Relaxed structures: amorphous Si58B28Zr14 oxynitride with 7% N

A learned potential made each cell by melting and quenching, and DFT then relaxed it at 0 K.

A cell of the glass, with its volume free (B10N4O59Si20Zr5), relaxed in r2SCAN+rVV10:
98
Lattice="11.1721 0 0 0 11.1721 0 0 0 11.1721" pbc="T T T"
B 2.621 9.767 0.006
Zr 8.215 8.228 0.08
O 1.259 9.813 0.08
O 2.912 5.595 0.213
O 0.567 7.238 0.168
O 5.472 0.617 0.255
Si 10.659 6.027 0.425
O 10.062 9.229 0.709
Si 4.424 1.762 0.914
O 3.477 9.525 1.033
O 7.915 1.144 1.17
O 3.114 1.049 1.494
Si 3.033 5.416 1.797
O 10.541 5.681 2.005
O 7.91 7.992 1.992
O 5.315 2.42 2.087
O 4.339 4.541 2.083
B 8.331 0.472 2.318
O 1.731 4.6 2.342
O 9.632 0.365 2.553
O 3.121 6.833 2.553
Zr 11.099 10.153 2.56
B 2.625 0.592 2.723
B 5.1 3.618 2.718
O 1.311 0.365 2.833
O 1.365 8.777 2.799
Si 0.446 5.215 3.137
O 7.348 11.072 3.101
O 6.274 6.315 3.303
Si 7.378 7.491 3.421
Si 2.087 7.594 3.563
O 3.524 0.42 3.741
O 5.666 3.867 3.924
O 0.967 6.474 4.016
O 6.646 8.742 4.132
O 10.991 4.142 4.161
O 10.288 9.384 4.199
O 8.562 6.852 4.364
Si 5.825 5.368 4.548
Si 7.007 10.278 4.479
O 2.905 7.999 4.913
O 5.704 10.969 5.095
Si 4.223 0.421 5.179
O 4.462 5.897 5.211
B 8.412 5.871 5.313
Si 9.792 9.908 5.621
O 8.193 10.234 5.584
O 4.323 1.944 5.731
Si 10.629 4.218 5.745
N 7.118 5.341 5.69
O 9.506 5.357 5.942
O 10.529 0.146 5.952
Si 3.604 7.012 6.022
O 10.147 2.747 6.174
O 3.445 10.808 6.358
O 0.705 4.644 6.681
O 2.426 6.225 6.804
O 10.169 8.88 6.825
Si 10.247 1.35 6.959
B 1.141 5.898 7.049
O 5.362 3.932 7.059
Si 4.874 2.403 7.169
Si 6.817 4.634 7.224
N 4.49 7.925 7.155
O 6.175 1.495 7.595
O 0.277 6.741 7.711
O 1.568 9.036 7.722
O 8.853 1.095 7.775
O 7.842 3.512 7.795
Zr 3.437 9.568 7.829
Si 0.109 8.35 7.867
O 0.372 1.364 7.971
Si 7.59 1.982 8.257
O 3.727 2.284 8.312
O 6.689 5.771 8.356
Zr 5.711 7.377 8.754
O 5.601 9.702 8.948
B 0.436 2.223 8.999
O 7.627 8.476 8.962
O 3.528 4.739 9.29
B 6.991 9.62 9.318
O 10.753 8.721 9.378
O 10.482 2.829 9.599
Si 3.168 3.173 9.555
N 1.497 2.918 9.711
O 4.016 6.999 9.807
O 7.369 1.832 9.866
O 3.288 9.978 9.96
B 0.3 3.629 10.191
B 3.486 5.804 10.17
N 7.371 10.299 10.536
O 4.01 2.724 10.88
O 0.117 4.747 10.867
Si 0.1 8.726 10.907
Si 7.15 0.736 11.017
O 9.25 6.555 11.001
O 6.124 7.947 11.011
Zr 5.107 9.642 11.056

A cell of the glass, with its volume free (B9N5O58Si21Zr5), relaxed in r2SCAN+rVV10:
98
Lattice="11.1811 0 0 0 11.1811 0 0 0 11.1811" pbc="T T T"
Si 9.203 6.773 0.098
N 3.313 8.756 0.203
O 4.269 5.923 0.522
O 3.733 2.617 0.587
O 2.862 0.183 0.694
O 7.012 4.72 0.739
Si 3.159 7.061 0.711
O 9.797 10.67 0.93
Zr 5.186 4.24 1.105
Si 11.144 2.686 1.257
Si 3.484 10.004 1.332
Si 2.861 1.573 1.525
O 1.417 2.182 1.72
O 11.092 4.276 1.665
O 8.915 6.528 1.669
O 9.991 1.912 2.058
O 4.862 10.394 2.122
Si 9.914 0.303 2.309
O 2.657 7.206 2.293
O 2.513 9.603 2.608
B 2.047 8.347 2.754
B 0.223 4.757 2.902
O 3.588 1.332 2.953
O 4.716 4.572 2.994
O 0.004 6.133 3.097
O 8.562 0.124 3.16
O 0.009 11.02 3.154
Si 4.755 0.266 3.405
O 6.149 1.105 3.49
O 0.871 8.302 3.468
Zr 8.661 6.013 3.61
O 0.582 3.94 3.922
O 7.033 4.983 3.987
B 0.392 7.113 3.982
Si 7.502 0.637 4.233
Si 5.451 5.077 4.338
O 8.528 7.671 4.605
O 4.482 10.758 4.836
O 5.281 6.645 4.866
O 9.7 5.02 5.001
Zr 0.518 10.506 5.003
O 7.172 10.459 5.099
O 7.967 1.789 5.257
O 0.333 7.092 5.325
Si 10.949 4.067 5.356
O 4.859 4.198 5.577
O 9.975 9.986 5.745
O 10.318 2.669 5.854
O 1.113 0.907 5.983
B 1.423 7.737 5.996
Zr 8.295 9.047 5.99
B 5.668 7.011 6.149
N 1.575 9.114 6.195
O 0.887 4.499 6.431
O 2.333 6.824 6.439
O 6.298 8.221 6.361
Si 8.913 2.217 6.504
Zr 5.49 10.3 6.55
Si 4.703 4.684 7.127
O 3.155 2.05 7.179
O 5.493 6.121 7.205
Si 1.799 5.53 7.267
O 5.501 0.893 7.401
Si 1.755 1.273 7.424
O 8.223 3.365 7.44
O 4.016 9.442 7.442
O 9.187 0.987 7.52
Si 2.423 9.55 7.616
O 3.187 4.845 7.698
O 7.54 10.16 7.767
Si 4.532 1.999 8.037
O 5.259 3.464 8.039
O 2.037 11.034 8.141
O 0.849 2.122 8.455
O 0.855 6.099 8.455
Si 8.373 0.112 8.636
B 8.722 3.613 8.704
O 10.079 3.792 8.819
O 2.011 8.59 8.835
Si 0.173 3.091 9.528
O 9.519 10.527 9.518
O 7.503 1.138 9.573
O 4.083 1.648 9.571
N 7.856 3.588 9.877
B 7.1 2.361 10.148
O 1.191 4.226 10.114
Si 0.808 5.812 10.06
O 8.115 6.006 10.325
Si 1.845 8.541 10.416
B 4.653 2.128 10.705
B 7.662 4.761 10.703
O 10.563 6.102 10.717
N 1.842 6.868 10.85
O 0.501 9.39 10.798
Si 10.076 9.739 10.827
O 10.882 2.336 10.882
O 9.245 8.358 10.943
N 5.946 2.483 11.006

A cell of the glass, with its volume free (B10N4O59Si20Zr5), relaxed in r2SCAN+rVV10:
98
Lattice="10.9878 0 0 0 10.9878 0 0 0 10.9878" pbc="T T T"
O 4.532 1.939 0.07
O 5.982 8.874 0.159
B 1.536 3.18 0.324
Si 5.57 7.372 0.652
Si 4.007 0.604 0.797
O 2.626 3.775 0.823
O 9.367 1.029 0.888
Si 8.157 5.92 0.861
O 0.551 2.818 1.276
O 9.367 6.934 1.339
O 2.502 0.745 1.359
O 8.531 4.428 1.389
O 6.748 6.555 1.432
O 4.258 7.399 1.575
O 0.392 10.758 1.65
O 5.082 0.131 1.899
B 1.658 10.943 2.089
Si 9.871 0.007 2.171
Zr 9.692 3.034 2.221
N 9.184 9.421 2.52
Si 9.976 7.794 2.619
O 0.594 8.181 2.574
Zr 2.072 3.746 2.769
B 5.91 0.212 2.976
O 2.948 5.5 2.976
Si 3.804 6.852 3.029
B 7.833 9.316 3.042
O 6.994 10.384 3.061
O 10.944 4.272 3.16
O 2.049 10.333 3.248
O 9.763 1.22 3.25
O 3.428 2.416 3.344
O 7.433 8.044 3.446
O 2.972 8.01 3.746
Si 1.597 8.827 3.695
O 5.136 6.725 3.936
O 9.978 6.795 3.94
O 5.716 1.131 3.966
O 8.162 3.428 4.024
O 5.45 3.738 4.302
Si 4.648 2.288 4.37
Si 6.497 7.28 4.542
O 1.686 3.874 4.937
Si 6.867 4.205 4.864
Zr 10.958 5.3 4.931
O 1.038 8.753 5.213
N 7.131 5.839 5.314
O 8.818 9.582 5.302
Si 8.708 2.857 5.56
O 6.375 8.448 5.703
O 8.722 1.293 5.789
O 10.022 3.732 5.8
O 1.943 5.946 5.762
O 4.179 1.98 5.88
B 2.311 4.611 5.911
O 7.307 3.41 6.24
Si 9.175 10.842 6.326
Si 7.795 8.855 6.412
O 10.694 0.01 6.817
Zr 1.482 7.711 6.84
O 3.008 4.071 6.944
O 10.811 6.341 6.863
Si 7.534 5.981 7.015
O 8.216 7.467 7.116
Si 3.418 2.495 7.218
N 8.106 10.109 7.497
O 2.164 1.53 7.57
O 3.298 7.344 7.612
O 8.7 5.093 7.698
O 2.652 9.556 7.686
O 6.269 5.776 7.998
B 3.62 8.59 8.025
Zr 1.164 10.905 8.116
Si 10.117 5.677 8.18
O 0.31 8.679 8.319
O 4.457 2.432 8.446
O 0.016 4.455 8.707
O 4.753 8.891 8.705
B 8.605 10.097 8.845
B 10.209 8.191 9.009
O 10.127 6.851 9.296
O 9.226 9.034 9.442
N 8.497 0.374 9.512
B 0.066 3.365 9.5
O 6.148 10.894 9.452
B 7.151 0.829 9.554
Si 6.226 5.564 9.608
O 6.816 2.125 9.71
O 0.184 0.335 9.798
Si 5.272 2.659 9.81
O 9.927 2.668 9.866
O 1.307 3.032 9.975
Si 5.206 9.73 9.994
O 5.511 4.209 10.068
O 5.23 6.655 10.244
Si 9.818 1.083 10.274
O 7.736 5.759 10.259
O 3.886 10.402 10.67

A cell of the glass, with its volume free (B11N5O61Si21Zr5), relaxed in r2SCAN+rVV10:
103
Lattice="11.0592 0 0 0 11.0592 0 0 0 11.0592" pbc="T T T"
O 10.264 7.691 0.099
Si 4.261 3.091 0.251
B 8.29 3.347 0.433
O 7.108 4.062 0.72
O 0.058 10.478 0.728
O 3.231 1.908 0.76
B 2.973 9.512 0.968
Si 3.929 6.933 1.271
O 5.583 7.019 1.326
O 7.924 7.121 1.33
O 8.642 2.433 1.401
B 3.698 0.847 1.5
Si 9.501 7.576 1.531
N 4.816 3.969 1.586
O 6.48 9.875 1.592
O 3.022 10.725 1.569
O 3.286 8.379 1.674
B 6.247 3.886 1.805
O 4.926 0.934 2.125
O 9.47 9.044 2.225
O 3.281 5.835 2.283
Si 10.632 10.227 2.251
O 10.292 6.479 2.37
B 3.81 4.394 2.658
Si 6.083 11.03 2.759
O 10.053 0.513 2.915
Si 8.041 2.354 2.922
O 2.627 3.609 2.888
O 7.332 0.908 3.107
N 6.796 3.532 3.11
Zr 6.387 8.06 3.196
O 0.707 9.708 3.285
B 10.406 1.689 3.515
O 0.646 2.049 3.658
O 9.348 2.495 3.895
O 4.473 4.645 3.948
O 4.815 7.324 3.891
Si 10.574 6.291 3.966
N 5.756 9.932 3.975
Si 1.958 2.841 4.134
N 1.008 5.551 4.21
Zr 3.037 6.551 4.366
Si 5.876 4.012 4.496
O 9.306 5.475 4.579
O 7.607 7.426 4.6
O 10.554 7.784 4.629
O 3.09 1.805 4.658
Si 0.673 8.883 4.692
O 2.134 8.23 4.809
B 5.175 10.209 5.234
O 6.749 5.069 5.303
Si 8.024 6.067 5.397
B 0.92 4.91 5.456
O 5.449 2.87 5.569
O 1.523 3.633 5.602
O 5.038 0.438 5.693
Si 4.22 1.812 5.819
O 0.313 9.774 6.014
O 4.748 9.224 6.119
O 3.244 5.957 6.222
O 0.251 5.474 6.523
O 2.758 10.455 6.518
O 0.762 1.169 6.853
B 3.737 9.583 6.946
O 8.361 6.077 6.983
Si 1.211 10.713 6.954
O 3.501 2.225 7.222
B 3.146 6.366 7.502
Zr 1.627 2.725 7.807
O 1.96 7.01 7.947
B 6.444 2.51 7.991
O 9.994 3.466 7.978
O 6.967 3.632 7.951
Si 0.809 5.861 7.984
O 5.951 1.338 8.18
O 4.179 6.062 8.328
O 3.692 9.168 8.259
O 1.602 4.582 8.504
Zr 8.616 4.821 8.522
O 1.269 10.317 8.626
O 10.531 6.218 8.883
O 9.759 8.787 8.908
O 9.511 1.022 9.17
O 3.601 0.466 9.348
Si 2.798 10.085 9.266
Si 10.088 2.54 9.375
O 0.642 2.263 9.53
Si 5.143 0.909 9.587
Si 9.686 7.393 9.674
Si 4.369 5.614 9.844
O 8.289 6.533 9.92
Zr 10.173 10.445 10.012
O 3.803 4.098 10.113
O 5.962 5.795 10.173
O 5.904 10.745 10.222
N 9.013 3.528 10.285
O 5.386 2.197 10.508
O 6.612 8.37 10.462
O 2.662 9.392 10.693
O 3.527 6.597 10.813
O 8.437 10.248 10.931
Si 6.851 6.877 11.055
Si 6.917 9.825 11.053

A cell of the glass, with its volume free (B10N4O61Si21Zr5), relaxed in r2SCAN+rVV10:
101
Lattice="10.9341 0 0 0 10.9341 0 0 0 10.9341" pbc="T T T"
Si 3.661 10.188 0.282
O 0.061 1.668 0.395
O 1.77 7.936 0.496
Si 0.222 7.584 0.656
B 8.589 4.582 0.87
O 7.939 5.754 1.035
O 0.184 6.014 1.081
O 5.343 6.542 1.247
N 4.323 0.477 1.341
Si 4.388 2.186 1.308
Zr 3.41 7.067 1.369
O 6.01 2.452 1.498
O 2.922 5.159 1.517
O 10.382 8.539 1.719
O 9.482 4.092 1.832
O 7.219 8.13 1.846
O 3.457 9.381 1.791
Si 6.796 6.562 1.85
O 8.226 1.804 2.234
Zr 10.645 2.078 2.225
Si 10.777 5.053 2.287
B 8.283 0.445 2.438
B 7.005 2.573 2.389
B 3.893 10.579 2.407
O 9.591 10.917 2.519
O 3.596 2.887 2.555
N 0.898 3.779 2.591
O 7.175 10.64 2.603
Si 2.563 4.155 2.742
O 1.259 1.18 3.113
Si 7.243 9.083 3.117
Si 10.073 9.355 3.051
O 7.01 3.403 3.434
O 6.837 6.022 3.388
O 3.305 7.078 3.368
O 10.251 6.004 3.471
O 3.831 10.89 3.723
O 8.682 8.897 3.826
O 5.895 8.871 4.014
O 0.291 9.388 4.112
Si 7.06 4.736 4.343
N 2.705 4.91 4.342
B 3.367 6.224 4.415
Si 1.242 1.301 4.72
B 3.223 10.435 4.845
O 10.53 1.438 4.94
Si 9.922 5.592 5.013
O 8.484 4.846 5.083
B 5.474 9.389 5.175
O 2.102 0.026 5.367
O 1.892 2.6 5.445
O 0.073 4.456 5.381
O 5.869 4.623 5.422
O 7.876 0.914 5.479
O 4.036 9.424 5.494
Si 1.674 4.232 5.567
N 4.11 6.672 5.626
O 10.009 6.951 5.829
Si 9.443 0.9 6.046
O 1.93 8.155 6.001
Zr 10.932 8.688 6.086
O 6.255 9.899 6.117
Si 5.349 5.8 6.414
Si 3.428 8.006 6.401
O 9.876 10.361 6.451
Si 6.728 0.449 6.569
O 5.471 1.462 6.658
O 6.643 6.777 6.721
O 1.911 4.828 7.057
O 9.366 1.917 7.312
B 4.404 1.63 7.536
O 3.528 0.628 7.847
O 4.818 5.3 7.836
O 4.013 8.22 7.881
O 7.452 0.252 8.008
O 0.3 8.347 8.026
O 4.105 2.797 8.214
Si 7.342 6.766 8.206
O 8.829 7.358 8.213
B 1.293 4.915 8.321
Si 8.388 1.48 8.542
O 7.588 5.23 8.648
O 0.201 5.731 8.55
Si 10.383 7.205 8.733
O 7.3 2.631 8.817
O 0.57 1.563 9.024
O 6.27 7.55 9.171
Zr 2.531 1.67 9.303
O 1.938 4.177 9.3
Si 4.674 7.829 9.327
Zr 4.04 4.547 9.479
Si 7.221 4.018 9.622
O 9.28 1.096 9.827
B 10.604 1.435 10.022
O 3.846 6.594 10.005
O 5.812 4.253 10.323
O 10.238 7.598 10.286
O 4.505 9.095 10.366
O 2.527 10.91 10.374
O 8.42 3.81 10.728
O 3.709 2.642 10.825

A cell of the glass, with its volume free (B9N5O58Si21Zr5), relaxed in r2SCAN+rVV10:
98
Lattice="10.9028 0 0 0 10.9028 0 0 0 10.9028" pbc="T T T"
O 5.481 5.117 0.348
Si 0.424 3.834 0.396
O 7.172 1.394 0.53
O 10.834 8.62 0.456
O 7.858 3.918 0.773
O 0.1 0.334 0.861
O 2.735 7.114 0.852
O 1.585 2.927 1.044
Si 3.163 2.803 1.29
O 7.571 9.043 1.251
Si 6.661 4.849 1.404
O 10.62 4.739 1.518
Si 0.084 9.782 1.569
O 3.481 1.432 2.125
O 6.978 6.282 2.097
O 3.559 4.059 2.242
Zr 7.266 2.145 2.275
O 1.368 9.301 2.424
N 6.011 3.811 2.604
O 9.72 9.778 2.584
Zr 2.163 7.515 2.661
Si 8.181 9.375 2.679
B 4.704 4.243 3.012
O 9.049 2.314 3.086
Si 10.518 5.171 3.104
O 7.383 10.685 3.292
O 9.071 5.823 3.449
O 0.811 6.225 3.359
Si 7.66 6.592 3.54
Si 3.284 1.113 3.719
O 7.931 8.173 3.703
O 3.698 8.299 3.662
O 1.709 0.929 4.054
O 10.541 3.863 4.074
B 9.495 2.972 4.196
O 4.033 10.627 4.162
O 6.415 1.507 4.314
N 4.32 4.87 4.279
B 6.83 0.188 4.481
B 3.678 9.327 4.531
N 3.973 2.473 4.557
B 3.36 3.816 4.657
O 6.618 6.267 4.746
O 2.124 3.957 5.215
B 1.273 0.656 5.344
Si 5.481 2.411 5.383
O 8.88 2.752 5.413
Si 5.551 5.252 5.412
O 6.681 10.42 5.644
O 0.506 10.491 5.617
N 6.383 3.786 5.85
O 3.262 9.058 5.827
O 8.667 5.224 6.218
O 1.725 1.498 6.346
O 10.102 7.53 6.32
Si 8.069 3.72 6.464
O 5.199 1.438 6.628
Si 1.982 3.057 6.601
O 4.691 5.81 6.699
Si 5.977 0.109 7.034
Si 9.351 6.351 7.139
Zr 10.827 9.225 7.066
O 3.401 3.505 7.321
Si 3.492 9.257 7.406
O 9.122 9.988 7.484
O 0.8 3.514 7.605
O 4.918 9.98 7.647
Si 3.636 5.099 7.708
O 2.129 5.728 7.813
O 2.147 10.129 7.882
O 8.308 3.267 7.982
O 7.068 0.545 8.121
O 10.416 5.688 8.144
O 8.177 6.887 8.141
Si 0.855 4.912 8.433
O 3.511 7.963 8.36
Si 8.323 10.605 8.746
O 0.152 8.604 8.996
O 4.183 5.125 9.209
B 1.894 10.565 9.217
O 0.998 0.691 9.352
O 6.118 3.239 9.449
B 8.284 7.045 9.487
N 9.173 0.792 9.634
O 7.617 9.435 9.596
Zr 7.949 2.609 9.924
O 0.983 4.704 10.043
Si 4.949 4.053 10.149
B 10.457 8.147 10.13
O 9.466 7.202 10.165
O 2.561 9.955 10.227
Si 10.638 1.052 10.347
O 7.142 7.089 10.262
Zr 3.539 8.229 10.342
O 10.333 2.689 10.649
O 3.938 2.94 10.795
Si 6.877 8.616 10.771
O 5.293 8.837 10.889
